Relaxed structures: Fm-3m Cu(100) on P63mc BeO(10-10)

11 cells of Cu(100) on 6 of BeO(10-10), with [012] along [1-210]; the film is strained by +2.0% and −1.5% in the plane and −0.3% along its normal. The learned potential PET-MAD placed the film on the substrate, for up to three pairs of terminations. DFT then relaxed up to 6 Å on each side of the interface, with the rest of the substrate held and the rest of the film rigid, and the same atoms of each slab alone.

The interface (Be84Cu77O84), relaxed in r2SCAN+rVV10:
245
Lattice="-8.0661 0 0 -2.6887 -8.7324 0 0 0 40.32" pbc="T T F"
O -8.067 -5.989 6.544
O -5.379 -5.989 6.544
O -2.69 -5.989 6.544
O -8.067 -1.623 6.544
O -5.379 -1.623 6.544
O -2.69 -1.623 6.544
Be -8.068 -4.506 6.767
Be -5.379 -4.506 6.767
Be -2.69 -4.506 6.767
Be -8.068 -0.14 6.767
Be -5.379 -0.14 6.767
Be -2.69 -0.14 6.767
O -9.412 -8.194 7.244
O -6.724 -8.194 7.244
O -4.035 -8.194 7.244
Be -9.411 -6.535 7.178
Be -6.723 -6.535 7.178
Be -4.034 -6.535 7.178
O -6.724 -3.828 7.244
O -4.035 -3.828 7.244
O -1.346 -3.828 7.244
Be -6.723 -2.169 7.178
Be -4.034 -2.169 7.178
Be -1.345 -2.169 7.178
O -9.412 -6.01 8.836
O -6.723 -6.01 8.836
O -4.034 -6.01 8.836
O -6.723 -1.644 8.836
O -4.034 -1.644 8.836
O -1.345 -1.644 8.836
Be -9.41 -4.381 8.867
Be -6.722 -4.381 8.867
Be -4.033 -4.381 8.867
Be -6.722 -0.015 8.867
Be -4.033 -0.015 8.867
Be -1.344 -0.015 8.867
O -8.066 -8.195 9.595
O -5.377 -8.195 9.595
O -2.689 -8.195 9.595
Be -8.066 -6.539 9.588
Be -5.378 -6.539 9.588
Be -2.689 -6.539 9.588
O -8.066 -3.829 9.595
O -5.377 -3.829 9.595
O -2.689 -3.829 9.595
Be -8.066 -2.173 9.588
Be -5.378 -2.173 9.588
Be -2.689 -2.173 9.588
O -8.066 -6.017 11.149
O -5.377 -6.017 11.149
O -2.689 -6.017 11.149
Be -8.066 -4.366 11.149
Be -5.377 -4.366 11.149
Be -2.689 -4.366 11.149
O -8.066 -1.65 11.149
O -5.377 -1.65 11.149
O -2.689 -1.65 11.149
Be -5.377 0 11.149
Be -2.689 0 11.149
Be 0 0 11.149
O -9.41 -8.2 11.926
O -6.722 -8.2 11.926
O -4.033 -8.2 11.926
Be -9.41 -6.55 11.926
Be -6.722 -6.55 11.926
Be -4.033 -6.55 11.926
O -6.722 -3.833 11.926
O -4.033 -3.833 11.926
O -1.344 -3.833 11.926
Be -6.722 -2.183 11.926
Be -4.033 -2.183 11.926
Be -1.344 -2.183 11.926
O -9.41 -6.017 13.478
O -6.722 -6.017 13.478
O -4.033 -6.017 13.478
Be -6.722 -4.366 13.478
Be -4.033 -4.366 13.478
Be -1.344 -4.366 13.478
O -6.722 -1.65 13.478
O -4.033 -1.65 13.478
O -1.344 -1.65 13.478
Be -6.722 0 13.478
Be -4.033 0 13.478
Be -1.344 0 13.478
O -8.066 -8.2 14.254
O -5.377 -8.2 14.254
O -2.689 -8.2 14.254
Be -8.066 -6.55 14.254
Be -5.377 -6.55 14.254
Be -2.689 -6.55 14.254
O -8.066 -3.833 14.254
O -5.377 -3.833 14.254
O -2.689 -3.833 14.254
Be -8.066 -2.183 14.254
Be -5.377 -2.183 14.254
Be -2.689 -2.183 14.254
O -8.066 -6.017 15.806
O -5.377 -6.017 15.806
O -2.689 -6.017 15.806
Be -8.066 -4.366 15.806
Be -5.377 -4.366 15.806
Be -2.689 -4.366 15.806
O -8.066 -1.65 15.806
O -5.377 -1.65 15.806
O -2.689 -1.65 15.806
Be -5.377 0 15.806
Be -2.689 0 15.806
Be 0 0 15.806
O -9.41 -8.2 16.583
O -6.722 -8.2 16.583
O -4.033 -8.2 16.583
Be -9.41 -6.55 16.583
Be -6.722 -6.55 16.583
Be -4.033 -6.55 16.583
O -6.722 -3.833 16.583
O -4.033 -3.833 16.583
O -1.344 -3.833 16.583
Be -6.722 -2.183 16.583
Be -4.033 -2.183 16.583
Be -1.344 -2.183 16.583
Be -9.417 -8.725 18.14
Be -6.727 -8.724 18.14
Be -4.041 -8.723 18.141
O -9.408 -6.015 18.141
O -6.724 -6.013 18.142
O -4.034 -6.015 18.143
Be -9.403 -4.363 18.141
Be -6.716 -4.361 18.143
Be -4.027 -4.363 18.142
O -6.722 -1.648 18.134
O -4.031 -1.648 18.133
O -1.346 -1.647 18.133
O -8.075 -8.193 18.901
O -5.39 -8.193 18.903
O -2.698 -8.193 18.899
Be -8.066 -6.556 18.901
Be -5.383 -6.555 18.898
Be -2.686 -6.559 18.894
O -8.058 -3.831 18.904
O -5.367 -3.83 18.901
O -2.677 -3.83 18.902
Be -8.069 -2.191 18.882
Be -5.373 -2.194 18.878
Be -2.686 -2.19 18.885
Be -8.086 -8.726 20.493
Be -5.399 -8.718 20.509
Be -2.72 -8.713 20.504
O -8.068 -6.009 20.502
O -5.387 -5.997 20.49
O -2.676 -6.013 20.485
Be -8.038 -4.35 20.52
Be -2.66 -4.36 20.499
Be -5.363 -4.345 20.518
O -8.078 -1.63 20.458
O -5.364 -1.64 20.453
O -2.691 -1.639 20.473
Be -4.034 -6.605 21.117
Be -4.028 -2.267 21.096
Be -6.721 -2.225 21.061
Be -1.343 -2.245 21.107
O -9.438 -8.211 21.197
O -6.754 -8.175 21.187
O -4.07 -8.151 21.181
Be -9.409 -6.644 21.159
Be -6.727 -6.617 21.163
O -6.695 -3.761 21.189
O -3.996 -3.819 21.189
O -1.314 -3.792 21.183
Cu -7.194 -8.376 23.269
Cu -3.44 -4.464 23.28
Cu -9 -3.689 23.274
Cu -7.063 -0.453 23.266
Cu -4.752 -7.608 23.355
Cu -5.754 -5.359 23.431
Cu -6.403 -2.914 23.359
Cu -2.434 -6.736 23.471
Cu -8.126 -6.046 23.453
Cu -3.947 -2.04 23.526
Cu -1.515 -1.289 23.465
Cu -3.277 -8.423 25.143
Cu -8.921 -7.641 25.121
Cu -6.507 -6.863 25.147
Cu -4.081 -6.028 25.144
Cu -1.657 -5.202 25.136
Cu -7.301 -4.442 25.129
Cu -2.37 -2.888 25.145
Cu -7.968 -2.081 25.061
Cu -5.57 -1.249 25.081
Cu -4.853 -3.672 25.157
Cu -3.071 -0.446 25.157
Cu -7.375 -8.424 26.927
Cu -4.908 -7.622 26.93
Cu -2.469 -6.828 26.919
Cu -8.114 -6.037 26.921
Cu -5.685 -5.246 26.927
Cu -3.234 -4.448 26.933
Cu -8.839 -3.647 26.926
Cu -6.406 -2.854 26.918
Cu -3.96 -2.063 26.91
Cu -1.496 -1.278 26.914
Cu -7.123 -0.486 26.924
Cu -3.341 -8.418 28.72
Cu -8.963 -7.624 28.72
Cu -6.519 -6.83 28.72
Cu -4.075 -6.036 28.72
Cu -1.631 -5.242 28.72
Cu -7.252 -4.448 28.72
Cu -4.808 -3.655 28.72
Cu -2.364 -2.861 28.72
Cu -7.986 -2.067 28.72
Cu -5.541 -1.273 28.72
Cu -3.097 -0.479 28.72
Cu -7.375 -8.416 30.468
Cu -4.931 -7.623 30.468
Cu -2.486 -6.829 30.468
Cu -8.108 -6.035 30.468
Cu -5.664 -5.241 30.468
Cu -3.22 -4.447 30.468
Cu -8.841 -3.653 30.468
Cu -6.397 -2.859 30.468
Cu -3.953 -2.066 30.468
Cu -1.509 -1.272 30.468
Cu -7.13 -0.478 30.468
Cu -3.343 -8.418 32.24
Cu -8.965 -7.624 32.24
Cu -6.521 -6.83 32.24
Cu -4.077 -6.037 32.24
Cu -1.632 -5.243 32.24
Cu -7.254 -4.449 32.24
Cu -4.81 -3.655 32.24
Cu -2.365 -2.861 32.24
Cu -7.987 -2.067 32.24
Cu -5.543 -1.274 32.24
Cu -3.099 -0.48 32.24
Cu -7.377 -8.418 33.952
Cu -4.933 -7.624 33.952
Cu -2.488 -6.83 33.952
Cu -8.11 -6.036 33.952
Cu -5.666 -5.242 33.952
Cu -3.222 -4.449 33.952
Cu -8.843 -3.655 33.952
Cu -6.399 -2.861 33.952
Cu -3.955 -2.067 33.952
Cu -1.511 -1.273 33.952
Cu -7.132 -0.479 33.952

The strained slab of Fm-3m Cu(100) alone (Cu77), relaxed in r2SCAN+rVV10:
77
Lattice="-8.0661 0 0 -2.6887 -8.7324 0 0 0 24" pbc="T T F"
Cu -7.377 -8.415 6.696
Cu -4.932 -7.622 6.696
Cu -2.49 -6.828 6.696
Cu -8.111 -6.034 6.696
Cu -5.667 -5.24 6.696
Cu -3.222 -4.447 6.696
Cu -8.844 -3.652 6.696
Cu -6.4 -2.859 6.696
Cu -3.955 -2.065 6.696
Cu -1.511 -1.271 6.696
Cu -7.133 -0.477 6.696
Cu -3.344 -8.416 8.421
Cu -8.966 -7.622 8.42
Cu -6.522 -6.828 8.42
Cu -4.078 -6.034 8.421
Cu -1.633 -5.24 8.42
Cu -7.255 -4.446 8.42
Cu -4.811 -3.652 8.42
Cu -2.367 -2.859 8.42
Cu -7.988 -2.065 8.42
Cu -5.544 -1.271 8.42
Cu -3.1 -0.477 8.42
Cu -7.377 -8.416 10.206
Cu -4.933 -7.622 10.207
Cu -2.489 -6.828 10.207
Cu -8.111 -6.034 10.206
Cu -5.667 -5.24 10.207
Cu -3.222 -4.446 10.207
Cu -8.844 -3.652 10.206
Cu -6.4 -2.859 10.206
Cu -3.955 -2.065 10.206
Cu -1.511 -1.271 10.207
Cu -7.133 -0.477 10.207
Cu -3.344 -8.416 12.001
Cu -8.966 -7.622 12.001
Cu -6.522 -6.828 12.001
Cu -4.077 -6.034 12.001
Cu -1.633 -5.24 12.001
Cu -7.255 -4.447 12.001
Cu -4.811 -3.653 12.001
Cu -2.367 -2.859 12.001
Cu -7.988 -2.065 12.001
Cu -5.544 -1.271 12.001
Cu -3.1 -0.477 12.001
Cu -7.378 -8.415 13.748
Cu -4.933 -7.621 13.748
Cu -2.489 -6.827 13.748
Cu -8.111 -6.033 13.748
Cu -5.667 -5.239 13.748
Cu -3.222 -4.445 13.748
Cu -8.844 -3.651 13.748
Cu -6.4 -2.857 13.748
Cu -3.956 -2.064 13.748
Cu -1.511 -1.27 13.748
Cu -7.133 -0.476 13.748
Cu -3.346 -8.416 15.521
Cu -8.968 -7.622 15.521
Cu -6.524 -6.829 15.521
Cu -4.079 -6.035 15.521
Cu -1.635 -5.241 15.521
Cu -7.257 -4.447 15.521
Cu -4.812 -3.653 15.521
Cu -2.368 -2.859 15.521
Cu -7.99 -2.066 15.521
Cu -5.546 -1.272 15.521
Cu -3.102 -0.478 15.521
Cu -7.38 -8.416 17.232
Cu -4.935 -7.622 17.232
Cu -2.491 -6.828 17.232
Cu -8.113 -6.034 17.232
Cu -5.669 -5.24 17.232
Cu -3.224 -4.447 17.232
Cu -8.846 -3.653 17.232
Cu -6.402 -2.859 17.232
Cu -3.958 -2.065 17.232
Cu -1.513 -1.271 17.232
Cu -7.135 -0.477 17.232
